Relaxed point defects in Ca2WO5 (P21/c)

Each is one defect in a periodic cell, named by the atoms that it adds and removes. Nearby atoms may have rearranged, and its site needn't be the most stable one. Unless it was free, the lattice is the bulk crystal's, which may come from another functional.

One W vacancy (Ca32O80W15, charge +4, atomic moments summing to 1.7 μB), loosely relaxed in r2SCAN:
127
Lattice="-3.811 0 -10.4533 7.4351 -10.5699 0.0016 -7.4351 -10.5699 -0.0016" pbc="T T T"
W -0.12 -15.92 -10.385
O -1.939 -15.261 -10.389
O -1.966 -9.821 -10.383
O -5.658 -5.947 -10.408
W 3.583 -10.677 -10.348
O -7.114 -13.998 -9.948
O -8.329 -11.115 -9.897
O -9.247 -10.014 -9.946
O 0.422 -14.288 -9.693
O 0.494 -8.958 -9.703
O -4.603 -9.123 -9.544
O -4.024 -19.699 -9.285
O -4.175 -14.372 -9.332
O -4.157 -3.848 -9.267
Ca -1.858 -13.13 -9.11
Ca -1.606 -7.736 -9.116
Ca -1.966 -2.668 -9.126
O -3.658 -11.543 -9.012
Ca -1.856 -18.366 -8.931
O -3.566 -16.9 -8.897
O -3.463 -6.367 -8.921
O -3.641 -1.118 -8.782
O -0.286 -11.382 -8.732
O -0.201 -5.928 -8.744
O -0.238 -16.704 -8.606
Ca -5.697 -12.766 -8.593
O -7.852 -11.338 -8.614
Ca 1.727 -12.828 -8.463
Ca 1.84 -7.465 -8.501
Ca -5.585 -7.329 -8.408
Ca -3.791 -15.397 -7.182
Ca -3.877 -10.091 -7.237
Ca -3.752 -4.824 -7.153
Ca 3.598 -10.114 -7.12
O -1.755 -14.02 -7.001
O -1.756 -8.609 -6.993
O -1.702 -3.427 -6.97
O -1.679 -19.352 -6.902
O -5.92 -14.23 -6.851
O 1.525 -8.967 -6.777
O -5.927 -8.919 -6.777
O 1.486 -14.316 -6.741
Ca -0.226 -10.473 -6.615
Ca -0.29 -15.777 -6.508
Ca -0.142 -5.213 -6.545
O 2.129 -11.774 -6.374
O -5.345 -11.715 -6.388
Ca -7.61 -10.443 -6.41
O 2.194 -6.464 -6.392
O -5.121 -6.469 -6.267
O -2.48 -11.562 -6.056
O -2.408 -16.911 -5.982
O -2.304 -6.155 -5.92
O -2.497 -1.005 -5.919
O -3.773 -13.876 -5.253
W -5.546 -13.249 -5.282
W -1.83 -13.163 -5.277
O -0.061 -12.523 -5.273
W -1.859 -2.576 -5.275
W -1.979 -18.547 -5.178
O -0.036 -17.833 -5.201
W 1.886 -13.25 -5.231
O -7.512 -12.55 -5.241
O -3.733 -8.59 -5.215
O 3.687 -8.617 -5.18
W -1.951 -7.994 -5.18
W -5.698 -7.89 -5.174
W 1.741 -7.89 -5.221
O -0.053 -7.271 -5.205
O -3.756 -3.299 -5.25
O -1.401 -14.798 -4.472
O -1.312 -9.565 -4.535
O -1.505 -4.415 -4.535
O -1.329 -20.148 -4.399
O 1.312 -4.101 -4.188
O 1.432 -14.677 -4.061
O -5.899 -9.424 -4.068
O 1.497 -9.367 -4.079
Ca -3.635 -10.697 -4.047
Ca -3.519 -15.932 -3.947
Ca -3.666 -5.357 -3.909
Ca 3.852 -10.667 -3.838
O -5.318 -12.221 -3.679
O 2.101 -12.173 -3.676
O 2.14 -6.824 -3.712
O -2.13 -12.357 -3.553
O -5.324 -6.91 -3.605
O -2.054 -17.689 -3.454
O -2.107 -7.143 -3.485
O -2.053 -1.962 -3.461
Ca -0.018 -16.313 -3.273
Ca 0.028 -11.026 -3.333
Ca -0.056 -5.746 -3.302
Ca -7.368 -11.048 -3.219
Ca -5.662 -13.81 -2.048
Ca 1.785 -13.674 -1.951
Ca 1.899 -8.311 -1.991
Ca -5.548 -8.372 -1.862
O -3.572 -15.005 -1.848
O -3.395 -9.801 -1.841
O 3.911 -9.758 -1.722
O -0.171 -9.45 -1.673
O -3.609 -4.642 -1.711
O -0.242 -14.809 -1.557
Ca -1.955 -13.344 -1.523
O -0.346 -4.202 -1.534
O -0.153 -20.165 -1.443
Ca -1.954 -18.579 -1.344
Ca -1.845 -7.9 -1.328
Ca -2.205 -2.835 -1.338
O 0.213 -12.009 -1.17
O 0.349 -6.721 -1.187
O 0.367 -17.336 -1.122
O -6.642 -12.015 -0.912
O 3.13 -12.182 -0.75
O 3.204 -6.852 -0.76
O -2.917 -10.024 -0.558
O -2 -11.124 -0.509
O -4.128 -7.141 -0.508
O -1.874 -16.448 -0.064
W -3.704 -15.785 -0.069
O 5.591 -11.319 -0.071
W 0.041 -10.462 -0.106
W -0.007 -15.856 -0.001
W 3.718 -10.57 0
W -0.006 -5.286 0
O 1.846 -4.621 -0.045

One W vacancy (Ca32O80W15, charge -5, atomic moments summing to 0.8 μB), loosely relaxed in r2SCAN:
127
Lattice="-3.811 0 -10.4533 7.4351 -10.5699 0.0016 -7.4351 -10.5699 -0.0016" pbc="T T T"
O -5.664 -16.527 -10.443
W -3.82 -15.79 -10.439
O -5.638 -11.237 -10.424
W -7.651 -10.488 -10.427
O -9.292 -9.809 -10.39
O -6.87 -8.919 -9.752
O -6.989 -14.237 -9.692
O 0.466 -14.236 -9.715
O 0.411 -8.958 -9.705
O -4.192 -14.296 -9.312
O -4.151 -9.118 -9.256
O -4.288 -3.954 -9.343
Ca -1.748 -7.94 -9.169
Ca -1.83 -2.46 -9.16
Ca -1.901 -18.427 -9.098
Ca -1.726 -13.115 -9.13
O -3.952 -19.3 -8.896
O -3.44 -16.723 -8.877
O -3.474 -11.63 -8.898
O -3.472 -6.398 -8.903
O -0.289 -16.637 -8.687
O -0.283 -11.382 -8.67
O -7.675 -11.348 -8.665
O -0.307 -6.093 -8.706
Ca 1.856 -12.703 -8.57
O -3.548 -1.361 -8.568
Ca -5.662 -12.707 -8.527
Ca -5.633 -7.483 -8.519
Ca 1.798 -7.516 -8.506
Ca 3.698 -10.194 -7.34
Ca -3.813 -15.338 -7.163
Ca -3.814 -10.126 -7.189
Ca -3.793 -4.813 -7.226
O -1.717 -14.012 -6.959
O -1.722 -8.745 -6.986
O -1.732 -3.468 -6.989
O -1.539 -19.237 -6.931
O -5.913 -14.266 -6.765
O 1.467 -14.258 -6.78
O -5.935 -8.96 -6.773
O 1.358 -8.974 -6.713
Ca -0.255 -15.797 -6.561
Ca -0.279 -10.564 -6.578
Ca -0.255 -5.194 -6.585
Ca -7.622 -10.531 -6.527
O -5.323 -11.743 -6.407
O -5.233 -6.461 -6.382
O 2.206 -6.482 -6.374
O 2.12 -11.719 -6.311
O -2.456 -16.852 -5.962
O -2.475 -11.59 -5.958
O -2.43 -6.293 -6.004
O -2.36 -1.009 -5.984
O 3.689 -8.589 -5.298
W 1.869 -7.954 -5.253
W -1.86 -7.91 -5.256
O -3.789 -3.343 -5.28
W -1.862 -18.491 -5.227
O -0.023 -17.797 -5.173
O -3.764 -13.917 -5.214
W -5.679 -13.187 -5.2
W -1.951 -13.23 -5.197
W 1.781 -13.212 -5.242
O -7.501 -12.552 -5.155
O -0.084 -12.556 -5.207
O -3.727 -8.585 -5.246
W -5.591 -7.929 -5.212
O -0.047 -7.223 -5.239
W -1.949 -2.649 -5.227
O -1.452 -20.131 -4.47
O -1.337 -9.55 -4.495
O -1.356 -4.288 -4.491
O -1.382 -14.847 -4.449
O -6.018 -14.659 -4.08
O 1.421 -14.679 -4.072
O -5.93 -9.422 -4.143
O 1.511 -9.397 -4.046
Ca -3.557 -15.946 -3.868
Ca -3.532 -10.576 -3.875
Ca 3.81 -10.609 -3.927
Ca -3.557 -5.344 -3.892
O -5.17 -12.166 -3.74
O 2.123 -12.18 -3.68
O -5.279 -6.883 -3.674
O 2.102 -6.874 -3.688
O -2.08 -17.673 -3.465
O -2.09 -12.396 -3.467
O -2.095 -7.129 -3.494
O -2.273 -1.904 -3.523
Ca 0.002 -11.014 -3.264
Ca 0.002 -5.803 -3.29
Ca -0.018 -16.328 -3.227
Ca -7.509 -10.944 -3.113
O -0.263 -19.774 -1.889
Ca 1.821 -13.657 -1.934
Ca -5.611 -13.624 -1.946
Ca -5.668 -8.437 -1.884
Ca 1.85 -8.433 -1.926
O -3.528 -9.759 -1.783
O 3.863 -9.792 -1.788
O -3.523 -4.503 -1.766
O -3.504 -15.049 -1.746
O -0.338 -9.51 -1.555
O -0.371 -4.418 -1.576
O 0.14 -1.84 -1.559
O -0.339 -14.743 -1.549
Ca -1.909 -2.713 -1.355
Ca -1.981 -18.68 -1.293
Ca -2.064 -13.2 -1.284
Ca -2.086 -8.025 -1.322
O 0.34 -12.021 -1.197
O 0.477 -17.186 -1.109
O 0.381 -6.844 -1.14
O 3.177 -6.903 -0.76
O -4.223 -12.182 -0.748
O 3.058 -12.221 -0.702
O -4.278 -6.905 -0.737
O 5.48 -11.331 -0.063
O 1.881 -15.111 0
W 3.839 -10.652 -0.026
W -0.001 -10.57 0
O 1.826 -9.903 -0.03
O -1.882 -6.029 0
W 0.007 -5.35 -0.014
W -3.718 -5.285 -0.001
W 3.717 -5.285 0.001
O 1.852 -4.614 -0.01

One W vacancy (Ca32O80W15, charge -3, atomic moments summing to 0.8 μB), loosely relaxed in r2SCAN:
127
Lattice="-3.811 0 -10.4533 7.4351 -10.5699 0.0016 -7.4351 -10.5699 -0.0016" pbc="T T T"
O -1.873 -9.848 -10.431
O -5.61 -5.885 -10.424
W -3.707 -5.229 -10.426
O -1.903 -4.494 -10.446
Ca -7.358 -10.259 -10.08
O -6.958 -14.077 -9.902
O 0.492 -14.157 -9.781
O 0.463 -8.861 -9.715
O -4.268 -19.639 -9.276
O -4.192 -14.373 -9.312
O -4.229 -9.192 -9.334
Ca -1.705 -7.819 -9.153
O -4.079 -3.782 -9.219
Ca -1.613 -13.135 -9.135
Ca -1.761 -18.311 -8.997
O -3.296 -11.634 -8.997
Ca -1.798 -2.528 -8.988
O -3.553 -16.861 -8.94
O -3.466 -6.324 -8.904
O -3.502 -0.966 -8.917
O -0.321 -16.44 -8.701
O -0.185 -11.351 -8.717
O -0.264 -5.959 -8.738
Ca 1.846 -12.717 -8.562
O -7.335 -8.758 -8.596
Ca -5.602 -7.517 -8.56
Ca -5.671 -12.738 -8.514
Ca 1.8 -7.408 -8.502
O -7.66 -11.7 -8.425
Ca -3.641 -10.126 -7.324
Ca -3.742 -15.385 -7.193
Ca 3.555 -10.092 -7.163
Ca -3.812 -4.847 -7.165
O -1.699 -14.05 -6.994
O -1.706 -8.698 -7.033
O -2.007 -19.282 -6.906
O -1.777 -3.475 -6.931
O -5.99 -14.283 -6.782
O 1.511 -14.246 -6.793
Ca -7.673 -10.232 -6.828
O 1.517 -8.924 -6.757
Ca -0.217 -10.454 -6.607
O -5.633 -9.053 -6.641
Ca -0.186 -15.805 -6.54
Ca -0.313 -5.221 -6.544
O -5.174 -17.013 -6.351
O 2.135 -11.748 -6.418
O -5.32 -6.451 -6.408
O -5.04 -11.811 -6.33
O -2.376 -11.603 -6.084
O -2.388 -16.83 -5.974
O -2.429 -6.292 -6.03
O -2.53 -1.01 -5.927
W -5.537 -13.27 -5.266
W -1.784 -13.19 -5.268
W 1.931 -13.228 -5.253
O -7.462 -12.502 -5.325
O -0.026 -12.519 -5.257
W -2.017 -18.502 -5.186
O -0.064 -17.872 -5.245
O -3.73 -13.91 -5.244
W -5.677 -7.889 -5.216
W -1.966 -7.927 -5.19
W 1.729 -7.855 -5.195
O -0.048 -7.191 -5.247
O -3.741 -3.325 -5.205
W -1.783 -2.563 -5.244
O -3.723 -8.568 -5.135
O 3.632 -8.565 -5.066
O -1.321 -9.566 -4.576
O -1.354 -20.088 -4.472
O -1.348 -14.819 -4.475
O -1.364 -4.226 -4.441
Ca -3.688 -10.752 -4.262
O -5.966 -14.695 -4.07
O 1.391 -14.625 -4.101
O 1.425 -9.341 -4.084
O -5.972 -9.311 -3.992
Ca -3.61 -15.891 -3.899
Ca -3.485 -5.327 -3.874
Ca 3.913 -10.624 -3.848
O -5.43 -12.171 -3.73
O 2.151 -12.116 -3.737
O -5.25 -6.807 -3.702
O 2.087 -6.827 -3.654
O -2.118 -12.366 -3.566
O -2.102 -17.622 -3.453
O -2.026 -7.082 -3.545
O -2.03 -1.803 -3.467
Ca -0.037 -16.281 -3.284
Ca -7.429 -10.971 -3.29
Ca 0.009 -10.975 -3.314
Ca -0.068 -5.759 -3.197
Ca -5.649 -13.673 -1.993
Ca 1.863 -13.627 -1.985
O -3.884 -10.604 -1.949
Ca 1.862 -8.376 -1.932
Ca -5.655 -8.251 -1.923
O -3.568 -14.948 -1.828
O 3.929 -9.685 -1.774
O -3.549 -4.464 -1.773
O -0.373 -20.045 -1.578
O -0.304 -14.769 -1.578
O -0.148 -9.515 -1.564
O -0.335 -4.176 -1.504
Ca -1.946 -13.234 -1.423
O -4.112 -11.809 -1.368
Ca -2.043 -18.502 -1.316
O 0.412 -12.047 -1.294
Ca -2.087 -2.654 -1.33
O 0.319 -17.259 -1.189
O 0.589 -6.61 -1.093
O 0.536 -1.367 -1.117
O 3.203 -12.133 -0.8
O 3.236 -6.817 -0.814
O -4.281 -6.908 -0.636
W -3.639 -15.777 -0.052
O 5.595 -11.195 -0.066
W -0.038 -10.62 -0.077
O -5.652 -9.63 -0.053
O -1.855 -16.444 -0.034
W 0.11 -15.757 -0.016
O 1.883 -15.125 -0.039
O -1.709 -11.398 -0.017
W 3.756 -10.515 -0.016
W -7.319 -10.423 -0.01
W -3.575 -5.315 -0.018

One W vacancy (Ca32O80W15, charge -1, atomic moments summing to 0.9 μB), loosely relaxed in r2SCAN:
127
Lattice="-3.811 0 -10.4533 7.4351 -10.5699 0.0016 -7.4351 -10.5699 -0.0016" pbc="T T T"
W -3.733 -15.822 -10.449
O -1.956 -15.159 -10.386
W -11.139 -10.509 -10.431
O -1.913 -9.929 -10.413
W -7.478 -5.363 -10.433
O -1.989 -4.577 -10.433
O -6.908 -8.932 -10.199
O -7.122 -14.094 -9.857
O 0.445 -8.897 -9.726
O 0.37 -14.301 -9.605
O -4.339 -14.437 -9.357
O -4.22 -9.186 -9.323
O -4.323 -3.894 -9.324
O -4.191 -19.684 -9.207
Ca -1.728 -7.891 -9.155
Ca -1.85 -18.495 -9.095
Ca -1.678 -13.115 -9.105
O -3.511 -16.906 -8.918
O -3.434 -11.67 -8.896
O -3.505 -6.373 -8.943
Ca -1.685 -2.398 -8.943
O -3.57 -1.075 -8.895
O -0.238 -16.81 -8.69
O -0.236 -11.366 -8.674
O -0.288 -6.018 -8.716
Ca -5.771 -12.699 -8.473
Ca 1.776 -12.724 -8.51
Ca -5.597 -7.52 -8.537
Ca 1.794 -7.495 -8.508
O -7.654 -11.627 -8.258
Ca -3.839 -15.392 -7.174
Ca 3.645 -10.158 -7.163
Ca -3.749 -10.141 -7.229
Ca -3.83 -4.841 -7.182
O -1.737 -14.039 -6.975
O -1.712 -8.737 -6.99
O -1.744 -19.308 -6.945
O -1.776 -3.489 -6.927
O -5.936 -8.996 -6.8
O 1.472 -8.991 -6.763
O 1.515 -14.281 -6.75
O -5.933 -14.249 -6.699
Ca -0.239 -15.808 -6.618
Ca -0.233 -10.528 -6.56
Ca -0.265 -5.198 -6.562
Ca -7.682 -10.519 -6.485
O 2.177 -11.772 -6.376
O -5.278 -6.503 -6.426
O 2.164 -6.483 -6.389
O -5.126 -11.743 -6.211
O -2.473 -16.866 -5.975
O -2.394 -11.595 -5.984
O -2.486 -6.31 -5.996
O -2.459 -1.038 -5.909
O -0.048 -17.824 -5.254
O -3.751 -8.618 -5.253
W -5.541 -7.974 -5.257
W -1.819 -7.897 -5.26
O -0.052 -7.237 -5.271
W -1.833 -18.466 -5.223
O -3.754 -13.907 -5.195
W -1.978 -13.261 -5.218
W -5.703 -13.175 -5.167
W 1.73 -13.196 -5.211
O -0.063 -12.548 -5.207
O 3.679 -8.617 -5.22
W 1.902 -7.97 -5.234
O -3.771 -3.354 -5.178
W -1.995 -2.688 -5.187
O -7.489 -12.554 -5.147
O -1.337 -14.845 -4.479
O -1.409 -9.537 -4.455
O -1.345 -4.296 -4.465
O -1.412 -20.1 -4.416
O 1.46 -14.665 -4.054
O -6.032 -9.396 -4.103
O 1.398 -9.384 -4.091
O -5.927 -14.682 -4.013
Ca -3.589 -10.679 -4.025
Ca -3.603 -15.926 -3.879
Ca 3.904 -10.634 -3.855
Ca -3.567 -5.366 -3.872
O 2.16 -12.151 -3.698
O -5.327 -6.88 -3.72
O 2.098 -6.892 -3.693
O -5.276 -12.186 -3.573
O -2.102 -17.658 -3.479
O -2.104 -12.411 -3.47
O -2.068 -7.08 -3.517
O -2.09 -1.877 -3.427
Ca -0.01 -16.312 -3.298
Ca -0.013 -11.029 -3.275
Ca 0.024 -5.726 -3.303
Ca -7.478 -11.04 -3.211
Ca -5.663 -13.743 -1.934
Ca 1.892 -13.661 -1.947
O -3.499 -9.47 -1.928
Ca 1.809 -8.428 -1.929
Ca -5.745 -8.347 -1.95
O -3.569 -14.985 -1.78
O 3.864 -9.738 -1.765
O -3.528 -4.518 -1.706
O -0.218 -14.818 -1.581
O -0.34 -4.232 -1.551
O -0.422 -20.115 -1.537
O -0.265 -9.571 -1.541
Ca -1.76 -7.908 -1.462
Ca -2.082 -18.559 -1.349
Ca -1.876 -13.342 -1.343
Ca -2.068 -2.698 -1.266
O 0.222 -17.326 -1.161
O 0.44 -12.071 -1.218
O 0.322 -6.74 -1.197
O 0.516 -1.45 -1.099
O 3.12 -6.842 -0.785
O 3.22 -12.223 -0.734
O -4.439 -6.881 -0.705
O -3.44 -9.925 -0.581
O -5.687 -9.762 -0.054
O -1.903 -16.484 -0.021
W -3.67 -15.84 -0.017
O -1.765 -11.46 -0.007
O 5.555 -11.241 -0.027
W -0.125 -10.719 0
W 3.72 -10.558 -0.004
O -1.885 -6.02 -0.025
W 0.062 -5.254 -0.001

One W vacancy (Ca32O80W15, charge +1, atomic moments summing to 0.9 μB), loosely relaxed in r2SCAN:
127
Lattice="-3.811 0 -10.4533 7.4351 -10.5699 0.0016 -7.4351 -10.5699 -0.0016" pbc="T T T"
O -9.337 -9.694 -10.452
W -0.171 -15.877 -10.413
O -1.942 -15.223 -10.405
W -10.958 -10.441 -10.406
O -2.023 -9.833 -10.388
O -5.657 -5.964 -10.429
W -3.876 -5.312 -10.434
O -7.001 -14.04 -9.928
O 0.483 -14.295 -9.699
O 0.421 -8.948 -9.71
O -4.64 -9.12 -9.583
O -4.121 -14.388 -9.306
O -4.135 -19.658 -9.203
O -4.111 -3.85 -9.241
Ca -1.855 -13.082 -9.117
O -7.94 -11.196 -9.105
Ca -1.634 -7.787 -9.144
Ca -1.891 -18.425 -9.022
O -3.69 -11.546 -9.029
Ca -1.917 -2.609 -9.037
O -3.564 -16.907 -8.903
O -3.476 -6.386 -8.912
O -3.532 -1.019 -8.875
O -0.268 -16.727 -8.661
O -0.284 -11.392 -8.717
O -0.225 -5.945 -8.746
Ca -5.609 -12.807 -8.542
Ca 1.817 -12.769 -8.504
Ca 1.8 -7.493 -8.506
Ca -5.624 -7.371 -8.469
O -7.73 -11.908 -7.966
Ca -3.838 -10.088 -7.27
Ca -3.793 -15.415 -7.175
Ca 3.621 -10.141 -7.129
Ca -3.772 -4.846 -7.147
O -1.745 -14.063 -7.03
O -1.77 -8.7 -7.047
O -1.665 -19.341 -6.911
O -1.767 -3.481 -6.904
O 1.497 -14.29 -6.761
O -5.949 -14.241 -6.782
O 1.493 -8.99 -6.768
O -5.905 -8.942 -6.827
Ca -0.254 -15.801 -6.551
Ca -0.285 -10.476 -6.627
Ca -0.236 -5.206 -6.535
O 2.196 -11.788 -6.371
O -5.249 -6.455 -6.375
O 2.188 -6.479 -6.404
O -5.212 -11.731 -6.3
Ca -7.574 -10.405 -6.247
O -2.455 -11.608 -6.113
O -2.43 -16.894 -5.991
O -2.42 -6.294 -5.99
O -2.459 -1.019 -5.894
O -3.753 -13.896 -5.251
W -1.82 -13.193 -5.307
O -0.053 -12.532 -5.306
W -1.991 -7.957 -5.252
W -2.001 -18.529 -5.192
O -0.054 -17.831 -5.212
W 1.896 -13.255 -5.23
W -5.54 -13.243 -5.225
O -7.473 -12.543 -5.166
O -3.776 -8.617 -5.239
O 3.669 -8.603 -5.211
W -5.704 -7.89 -5.228
W 1.709 -7.9 -5.236
O -0.074 -7.245 -5.248
O -3.752 -3.326 -5.178
W -1.826 -2.621 -5.185
O -1.341 -9.575 -4.595
O -1.367 -14.826 -4.507
O -1.387 -20.107 -4.365
O -1.393 -4.275 -4.405
O -6.019 -14.69 -4.092
O 1.416 -14.678 -4.067
Ca -3.596 -10.706 -4.079
O -6.044 -9.411 -4.148
O 1.489 -9.371 -4.091
Ca -3.568 -15.906 -3.921
Ca 3.84 -10.661 -3.863
Ca -3.541 -5.355 -3.894
O 2.063 -12.159 -3.685
O -5.265 -6.9 -3.691
O 2.127 -6.847 -3.716
O -2.12 -12.392 -3.584
O -5.302 -12.204 -3.635
O -2.077 -17.649 -3.467
O -2.076 -7.156 -3.502
Ca -0.025 -11.002 -3.359
O -2.095 -1.847 -3.416
Ca -0.011 -16.316 -3.283
Ca -0.03 -5.747 -3.276
Ca -7.457 -11.054 -3.15
Ca -5.695 -13.757 -1.991
Ca 1.764 -13.648 -1.952
O -3.346 -9.718 -2.016
Ca 1.902 -8.349 -1.982
Ca -5.483 -8.389 -1.94
O -3.591 -14.963 -1.832
O 3.851 -9.765 -1.734
O -0.156 -9.431 -1.713
O -3.597 -4.577 -1.73
O -0.279 -14.811 -1.552
O -0.345 -20.103 -1.477
Ca -1.971 -13.291 -1.498
O -0.343 -4.211 -1.503
Ca -2.071 -18.577 -1.362
Ca -1.92 -8.008 -1.351
Ca -2.171 -2.781 -1.336
O 0.195 -12.012 -1.204
O 0.428 -6.703 -1.151
O 0.458 -17.304 -1.125
O -6.766 -11.973 -1.03
O 3.235 -6.832 -0.8
O 3.086 -12.197 -0.729
O -2.009 -11.105 -0.586
O -3.059 -10.09 -0.634
O -4.096 -7.069 -0.611
O -1.876 -16.482 -0.06
W -3.768 -15.753 -0.056
O 5.563 -11.309 -0.067
W 0.027 -10.453 -0.142
W -0.068 -15.886 -0.006
W 3.85 -10.634 -0.007
O 1.86 -4.582 -0.001

One W vacancy (Ca32O80W15, charge +3, atomic moments summing to 0.9 μB), loosely relaxed in r2SCAN:
127
Lattice="-3.811 0 -10.4533 7.4351 -10.5699 0.0016 -7.4351 -10.5699 -0.0016" pbc="T T T"
W -0.116 -10.495 -10.422
O -9.232 -9.705 -10.408
W -0.09 -5.291 -10.431
O -1.946 -4.564 -10.407
W -3.83 -10.442 -10.296
O -1.94 -9.733 -10.313
O 0.247 -14.155 -9.837
O 0.741 -9.046 -9.751
O -6.966 -14.22 -9.734
O -6.779 -8.949 -9.718
O -4.277 -3.793 -9.376
O -3.632 -0.964 -9.268
O -4.13 -14.629 -9.201
O -4.131 -9.056 -9.177
Ca -1.833 -13.226 -9.074
Ca -1.629 -2.524 -9.13
O -3.789 -18.64 -9.046
Ca -1.499 -18.422 -9.021
Ca -1.857 -7.783 -9.013
O -3.585 -17.164 -8.904
O -3.477 -11.63 -8.883
O -3.557 -6.285 -8.943
O -7.582 -11.371 -8.757
O -0.19 -16.571 -8.693
Ca 1.641 -12.755 -8.658
O -0.364 -11.352 -8.726
O -0.338 -6.04 -8.676
Ca -5.575 -12.789 -8.538
Ca -5.61 -7.406 -8.443
Ca 1.606 -7.37 -8.399
Ca 3.662 -9.987 -7.276
Ca -3.801 -4.793 -7.215
Ca -3.791 -15.471 -7.092
Ca -3.784 -10.133 -7.079
O -1.747 -8.762 -6.956
O -1.728 -3.453 -7.035
O -1.617 -19.353 -6.896
O 1.488 -14.243 -6.886
O -1.728 -14.056 -6.939
O -5.938 -14.271 -6.777
O 1.491 -8.978 -6.777
O -5.915 -8.957 -6.723
Ca -7.573 -10.552 -6.633
Ca -0.254 -10.5 -6.573
Ca -0.179 -15.766 -6.493
O 2.208 -11.751 -6.506
Ca -0.268 -5.189 -6.511
O -5.271 -11.762 -6.403
O -5.236 -6.454 -6.306
O 2.156 -6.459 -6.337
O -2.428 -0.995 -6.141
O -2.436 -16.901 -5.954
O -2.438 -6.324 -6.021
O -2.472 -11.594 -5.931
W -5.56 -13.238 -5.253
W 1.863 -13.202 -5.347
O -7.492 -12.531 -5.28
O -0.043 -12.523 -5.298
O 3.693 -8.609 -5.27
O -3.756 -3.293 -5.306
W -1.876 -2.593 -5.314
W -1.825 -18.498 -5.205
O -0.041 -17.83 -5.211
O -3.752 -13.875 -5.202
W -1.838 -13.199 -5.225
W 1.889 -7.958 -5.212
W -5.541 -7.944 -5.174
W -1.83 -7.914 -5.211
O -0.041 -7.26 -5.234
O -3.753 -8.617 -5.147
O -1.343 -9.554 -4.46
O -1.402 -4.223 -4.494
O -1.405 -14.834 -4.43
O -1.441 -20.101 -4.291
O 1.377 -14.691 -4.243
O -6.006 -14.658 -4.094
O 1.45 -9.394 -4.07
O -6.079 -9.326 -3.968
Ca -3.57 -5.373 -4.026
Ca -3.573 -15.935 -3.901
Ca -3.516 -10.671 -3.854
Ca 3.804 -10.598 -3.907
O 2.117 -12.205 -3.756
O -5.373 -12.135 -3.689
O 2.118 -6.887 -3.676
O -5.323 -6.836 -3.646
O -2.125 -1.776 -3.579
O -2.091 -17.662 -3.454
O -2.017 -12.399 -3.454
O -2.089 -7.097 -3.491
Ca -7.471 -11.077 -3.402
Ca -0.056 -16.347 -3.339
Ca 0.031 -11.026 -3.29
Ca -0.008 -5.724 -3.308
Ca 1.816 -13.847 -2.124
Ca -5.559 -13.679 -1.986
Ca 1.769 -8.367 -1.919
Ca -5.484 -8.326 -1.916
O -3.619 -15.082 -1.752
O -3.455 -9.738 -1.772
O 3.742 -9.735 -1.752
O -3.636 -4.54 -1.842
O -0.2 -4.161 -1.604
Ca -2.07 -2.914 -1.616
O -0.383 -14.773 -1.545
O -0.267 -9.572 -1.49
Ca -2.216 -18.504 -1.355
Ca -2.255 -13.268 -1.38
Ca -1.992 -7.97 -1.365
O 0.244 -17.393 -1.19
O 0.292 -6.711 -1.165
O 0.978 -11.889 -1.062
O 0.228 -1.357 -1.057
O -4.277 -12.145 -0.78
O 2.409 -12.134 -0.726
O -4.24 -6.945 -0.688
O 3.153 -6.939 -0.679
O 5.002 -11.672 -0.357
W -0.016 -15.864 -0.124
O 1.793 -15.33 -0.066
O -1.666 -11.342 -0.098
O -1.87 -5.856 -0.091
O -0.028 -0.454 -0.083
O -1.902 -16.54 -0.012
W -3.793 -10.454 -0.027
W -3.666 -5.3 -0.033
W 0.052 -5.208 -0.029
